Relaxed structures from a DFT study of amorphous Al4Ca; melt-quenched

They can include metastable forms, forms that only their symmetry keeps from distorting, and reference structures, such as a clean host or a free molecule. Many lattices were held, and may come from another functional. Learned potentials proposed many of the starting structures, and made any amorphous part.

A cell of the glass (112 Al and 28 Ca atoms), relaxed in PBEsol with its volume free:
140
Lattice="14.2954 0 0 0 14.2954 0 0 0 14.2954" pbc="T T T"
Ca 9.885 0.675 0.067
Ca 7.537 4.144 0.406
Al 10.104 10.307 0.392
Ca 4.183 2.401 0.489
Al 10.598 5.661 0.526
Al 12.832 2.261 0.55
Al 13.784 7.034 0.561
Ca 5.149 8.067 0.607
Ca 7.46 12.05 0.649
Ca 1.055 12.352 0.654
Ca 1.229 4.275 1.229
Al 8.177 8.705 1.271
Al 4.403 13.662 1.287
Al 6.707 0.903 1.355
Al 4.759 11.109 1.453
Al 2.201 7.208 1.553
Al 12.699 14.116 1.698
Al 0.121 9.304 1.887
Al 2.681 9.762 1.911
Al 10.586 3.299 1.959
Al 4.328 5.229 2.032
Al 8.902 6.402 2.236
Al 10.432 12.696 2.243
Al 2.126 0.95 2.26
Al 12.637 5.065 2.34
Ca 11.444 8.225 2.408
Al 12.764 11.331 2.581
Al 8.487 1.989 2.851
Al 9.07 10.566 3.009
Al 6.044 3.298 3.088
Al 6.42 6.424 3.112
Al 6.444 9.861 3.072
Al 0.087 6.841 3.329
Al 4.766 0.934 3.399
Al 10.746 0.854 3.43
Al 3.162 3.237 3.476
Al 0.343 13.621 3.462
Ca 13.492 2.276 3.715
Al 1.075 11.131 3.691
Al 8.404 4.416 3.841
Ca 7.919 13.46 3.926
Al 2.609 6.044 3.975
Al 10.71 5.66 4.182
Ca 3.955 12.039 4.216
Al 2.116 8.72 4.325
Al 13.745 9.132 4.56
Al 11.08 10.311 4.726
Ca 8.618 8.062 4.91
Al 13.274 5.121 5.132
Al 11.014 13.07 5.068
Ca 2.333 0.984 5.437
Al 1.446 4.007 5.433
Al 6.722 11.047 5.4
Al 13.342 11.68 5.358
Al 6.445 5.174 5.522
Al 4.923 2.855 5.554
Ca 4.943 8.207 5.594
Al 11.734 7.687 5.677
Al 5.522 14.257 5.751
Al 13.657 14.252 5.852
Ca 8.023 2.135 6.064
Al 3.843 5.255 6.111
Al 11.366 1.192 6.211
Al 11.14 3.76 6.151
Al 9.091 11.708 6.386
Al 8.936 5.133 6.521
Ca 1.023 6.936 6.792
Ca 1.633 10.792 6.986
Al 13.145 9.49 7.141
Al 10.45 9.638 7.252
Al 4.869 11.031 7.268
Al 12.301 5.847 7.532
Al 7.139 6.952 7.547
Al 7.595 9.593 7.453
Al 3.568 13.368 7.556
Al 9.606 14.041 7.592
Ca 13.881 2.822 7.707
Al 4.791 1.491 7.79
Al 2.84 3.442 7.808
Al 1.038 14.189 7.85
Al 9.931 7.193 8.005
Ca 12.333 12.482 8.128
Al 3.838 6.478 8.355
Ca 6.697 13.366 8.514
Ca 6.124 4.234 8.616
Al 3.857 9.081 8.689
Al 11.464 1.172 9.084
Al 8.592 1.74 9.17
Al 14.193 8.476 9.342
Ca 10.438 4.299 9.439
Al 11.787 9.492 9.528
Al 6.296 10.207 9.585
Ca 9.327 11.374 9.641
Al 13.617 5.754 9.8
Al 1.536 12.548 9.752
Al 4.216 12.015 9.872
Al 13.862 0.157 10.039
Al 1.405 4.148 10.032
Al 8.078 6.303 9.991
Al 5.707 7.507 9.982
Ca 2.926 1.317 10.246
Al 6.167 1.657 10.167
Al 1.932 9.93 10.205
Al 1.886 6.95 10.297
Al 3.848 5.055 10.58
Al 10.286 7.62 10.733
Al 11.303 13.583 11.232
Al 7.965 3.572 11.331
Al 8.237 14.204 11.251
Al 10.191 1.759 11.353
Al 4.391 9.73 11.501
Ca 13.621 11.304 11.503
Ca 13.344 2.803 11.635
Al 6.947 11.819 11.569
Al 5.392 13.925 11.574
Al 13.052 8.131 11.831
Al 11.871 5.717 11.86
Al 5.213 3.31 12.03
Al 10.848 10.006 11.953
Al 6.289 5.824 12.137
Al 3.955 7.266 12.092
Al 1.02 13.885 12.115
Al 2.456 11.651 12.184
Ca 7.774 8.893 12.322
Al 2.195 3.507 12.543
Al 0.542 5.846 12.476
Al 9.077 5.848 12.49
Al 9.429 12.08 12.657
Al 6.93 1.473 13.047
Al 13.039 0.099 13.24
Al 10.536 3.554 13.201
Ca 1.585 8.817 13.237
Al 4.866 11.71 13.242
Al 3.381 14.119 13.196
Al 10.696 7.885 13.528
Al 3.844 5.298 13.716
Al 12.944 4.674 13.987
Al 1.105 1.453 14.079
Al 12.784 9.723 14.104
Al 11.864 12.241 14.113

A cell of the glass (112 Al and 28 Ca atoms), relaxed in PBEsol with its volume free:
140
Lattice="14.2179 0 0 0 14.2179 0 0 0 14.2179" pbc="T T T"
Al 6.493 2.768 0.122
Al 0.695 9.825 0.078
Al 9.018 9.814 0.13
Ca 12.231 7.691 0.227
Al 12.909 0.204 0.334
Al 4.693 5.157 0.473
Ca 1.706 6.817 0.601
Ca 6.091 8.147 0.601
Al 2.513 11.925 0.605
Al 7.729 5.461 0.812
Ca 11.769 11.321 0.772
Al 8.87 12.404 1.016
Al 3.645 2.698 1.191
Al 8.998 3.205 1.201
Al 13.494 4.686 1.19
Al 11.646 2.461 1.442
Ca 4.799 13.987 1.371
Al 7.952 0.798 1.577
Al 0.257 2.048 1.703
Al 9.065 7.765 1.829
Al 10.628 14.147 1.803
Al 2.781 9.354 1.895
Al 5.192 10.871 1.941
Al 0.322 11.803 2.212
Al 1.745 14.118 2.306
Al 14.02 9.123 2.466
Al 4.013 6.777 2.61
Ca 10.701 5.221 2.935
Al 9.76 10.602 2.902
Al 13.545 6.59 2.978
Al 7.224 12.517 2.994
Al 13.002 13.979 3.011
Al 11.437 8.41 3.104
Ca 6.393 4.176 3.289
Al 7.247 9.62 3.331
Al 3.053 11.813 3.276
Ca 1.716 4.331 3.567
Al 6.429 0.821 3.707
Al 4.044 2.139 3.8
Al 12.814 2.964 3.753
Al 1.711 7.509 3.794
Al 12.492 10.948 3.819
Ca 9.648 1.798 4.007
Al 4.146 9.269 4.082
Al 6.095 7.332 4.15
Al 10.601 12.967 4.328
Al 0.655 1.302 4.434
Al 8.664 7.034 4.406
Al 1.339 10.189 4.402
Al 3.099 14.105 4.702
Al 0.487 12.835 4.804
Al 13.197 5.259 5.209
Al 8.508 11.251 5.181
Al 3.863 6.472 5.32
Ca 5.409 11.795 5.323
Al 8.75 4.545 5.428
Al 10.384 9.072 5.442
Al 8.005 13.844 5.38
Al 12.322 0.861 5.52
Al 4.295 4.006 5.718
Al 11.177 3.594 5.841
Ca 13.316 8.315 5.798
Al 10.703 6.407 6.135
Al 2.29 8.432 6.239
Al 7.782 8.844 6.182
Al 2.389 2.28 6.269
Al 11.974 11.426 6.307
Al 13.938 2.967 6.413
Al 5.106 8.561 6.453
Ca 5.677 1.332 6.575
Al 0.371 10.99 6.815
Al 2.603 12.57 6.763
Al 8.723 2.373 7.039
Ca 1.508 5.48 7.224
Ca 6.597 5.86 7.338
Ca 10.208 13.604 7.399
Al 9.63 10.543 7.514
Al 7.454 12.45 7.607
Al 3.562 10.335 7.663
Ca 0.094 14.169 7.757
Al 12.503 5.044 7.858
Al 9.702 4.689 8.129
Al 3.03 0.573 8.227
Al 4.304 3.436 8.298
Ca 11.557 2.095 8.43
Al 0.957 8.873 8.421
Al 4.872 12.761 8.366
Ca 6.536 9.832 8.848
Al 7.704 0.644 8.854
Al 13.047 7.396 8.921
Al 0.054 3.152 9.084
Al 6.897 3.206 9.086
Ca 3.753 7.567 9.244
Ca 9.766 7.827 9.152
Al 1.488 11.508 9.249
Ca 12.569 10.591 9.302
Al 5.189 1.11 9.727
Al 12.035 13.679 9.858
Al 2.442 3.976 9.957
Al 9.361 11.235 10.013
Al 0.305 5.581 10.206
Al 3.896 10.953 10.223
Al 9.251 2.553 10.277
Al 5.229 5.047 10.313
Al 1.745 1.41 10.428
Al 8.224 5.224 10.355
Al 9.503 13.933 10.519
Al 6.645 7.368 10.801
Ca 11.536 4.598 10.88
Ca 6.596 12.664 10.926
Al 0.236 13.243 10.945
Al 3.395 13.614 10.882
Al 13.305 1.496 11.017
Al 12.242 7.739 11.377
Ca 1.164 8.283 11.473
Al 7.146 1.644 11.619
Al 7.955 9.712 11.746
Al 5.342 9.561 11.86
Al 1.817 11.31 11.993
Al 2.285 5.384 12.1
Al 10.651 9.855 12.111
Al 11.881 12.514 12.148
Ca 4.194 2.77 12.284
Al 13.257 10.196 12.329
Al 4.276 7.045 12.478
Al 9.213 12.193 12.632
Al 8.731 3.811 12.716
Al 6.461 5.294 12.657
Al 13.808 5.603 12.799
Ca 9.253 6.984 12.795
Al 4.319 12.098 12.953
Ca 10.361 1.155 13.051
Al 13.256 2.779 13.337
Ca 1.738 0.593 13.437
Al 3.304 9.452 13.541
Al 7.243 13.994 13.518
Al 0.021 12.392 13.629
Al 6.711 11.239 13.892
Al 11.102 4.518 13.963
Al 1.511 3.74 14.154

A cell of the glass (112 Al and 28 Ca atoms), relaxed in PBEsol with its volume free:
140
Lattice="14.2 0 0 0 14.2 0 0 0 14.2" pbc="T T T"
Al 12.826 6.628 0.186
Ca 11.726 11.353 0.152
Al 11.914 0.408 0.442
Al 9.376 13.563 0.396
Al 4.465 1.561 0.504
Ca 9.561 2.61 0.475
Al 10.103 6.103 0.454
Al 3.639 10.629 0.633
Al 7.018 0.68 0.916
Al 1.328 2.403 0.852
Al 6.217 9.786 1.024
Al 5.701 6.652 1.174
Al 10.979 8.566 1.23
Al 13.712 8.924 1.195
Al 0.922 11.206 1.224
Al 1.085 6.623 1.308
Al 12.954 2.657 1.4
Al 3.43 8.03 1.381
Al 7.915 5.109 1.545
Al 8.256 7.968 1.452
Ca 3.399 4.562 2.11
Al 11.766 4.849 2.232
Al 3.109 12.863 2.171
Al 5.881 12.915 2.322
Ca 14.142 13.982 2.44
Al 10.99 13.162 2.496
Al 2.987 1.3 2.62
Ca 8.658 11.01 2.578
Al 8.674 0.352 3.138
Ca 6.334 2.622 3.123
Al 12.876 7.169 3.149
Al 11.223 1.546 3.294
Al 9.501 3.689 3.372
Al 0.652 2.656 3.463
Al 0.499 5.233 3.524
Al 6.807 8.577 3.56
Ca 1.526 8.467 3.705
Ca 12.515 10.343 3.691
Al 6.747 5.795 3.757
Ca 9.815 6.918 3.758
Al 4.497 7.373 3.765
Al 1.495 11.615 3.982
Ca 4.684 10.818 4.29
Al 4.614 14.183 4.47
Al 3.281 2.99 4.59
Al 1.765 0.692 4.932
Al 7.142 12.959 4.886
Al 2.754 5.78 5.001
Al 13.2 1.17 5.134
Ca 11.916 4.351 5.383
Ca 10.387 12.892 5.417
Al 9.385 1.889 5.542
Al 7.65 10.141 5.502
Al 13.779 12.73 5.477
Al 8.482 4.521 5.717
Al 12.082 7.725 5.735
Al 0.27 6.508 5.806
Al 7.602 7.264 5.83
Al 6.676 1.378 5.937
Al 10.106 9.464 6.057
Ca 5.274 4.535 6.196
Al 2.322 10.056 6.231
Al 2.748 12.797 6.184
Ca 0.976 3.512 6.545
Al 4.075 1.705 6.689
Al 12.287 10.803 6.886
Al 9.95 6.521 6.998
Al 14.179 8.938 6.966
Ca 5.003 8.213 7.144
Al 5.228 13.52 7.116
Al 0.746 0.324 7.378
Al 12.611 1.997 7.524
Al 2.626 5.961 7.625
Al 6.704 11.347 7.553
Al 7.93 13.787 7.557
Al 10.388 0.592 7.766
Al 0.77 11.672 7.831
Al 7.377 5.713 8.039
Al 8.262 8.739 8.018
Al 12.585 13.276 8.026
Al 14.195 6.48 8.437
Ca 9.796 3.628 8.544
Al 2.125 8.483 8.588
Al 3.153 0.227 8.744
Al 3.252 3.225 8.69
Ca 3.787 11.32 8.655
Ca 9.789 11.589 8.815
Ca 11.415 8.425 8.9
Ca 6.412 2.052 9.044
Al 12.932 4.116 9.007
Al 4.838 5.517 9.085
Al 0.624 2.238 9.34
Al 12.964 10.987 9.556
Al 6.276 9.922 9.725
Al 9.267 6.541 9.948
Al 11.998 1.002 9.966
Al 6.64 7.409 9.98
Al 9.136 0.278 10.088
Al 14.169 8.507 10.277
Al 4.034 8.344 10.413
Al 1.632 10.568 10.448
Ca 0.597 13.505 10.415
Ca 6.51 12.798 10.533
Al 7.238 4.772 10.649
Ca 1.985 5.296 10.693
Al 8.728 9.168 10.746
Al 2.571 1.748 11.035
Al 4.625 3.542 10.975
Al 11.349 3.286 11.221
Al 3.566 13.33 11.167
Ca 12.731 5.997 11.273
Al 8.711 2.647 11.365
Al 11.938 12.914 11.427
Al 11.051 10.332 11.463
Al 4.991 6.096 11.695
Al 4.195 10.713 11.786
Al 5.168 1.089 12.1
Al 13.836 11.027 12.142
Al 9.246 12.279 12.114
Al 9.614 5.006 12.231
Al 10.58 0.817 12.39
Al 10.42 7.707 12.395
Al 6.778 10.208 12.382
Ca 13.819 2.012 12.484
Al 7.808 0.533 12.596
Al 12.814 8.69 12.707
Ca 7.532 7.119 12.921
Ca 1.675 8.632 13.002
Al 2.074 11.878 12.976
Al 3.032 3.352 13.191
Al 4.774 8.453 13.224
Al 2.188 0.372 13.415
Ca 6.324 3.681 13.499
Al 14.02 13.242 13.603
Al 12.017 4.253 13.67
Al 0.673 4.778 13.664
Al 3.325 6.024 13.707
Al 9.081 9.795 13.667
Al 4.542 13.105 13.821
Al 7.107 12.226 14.079
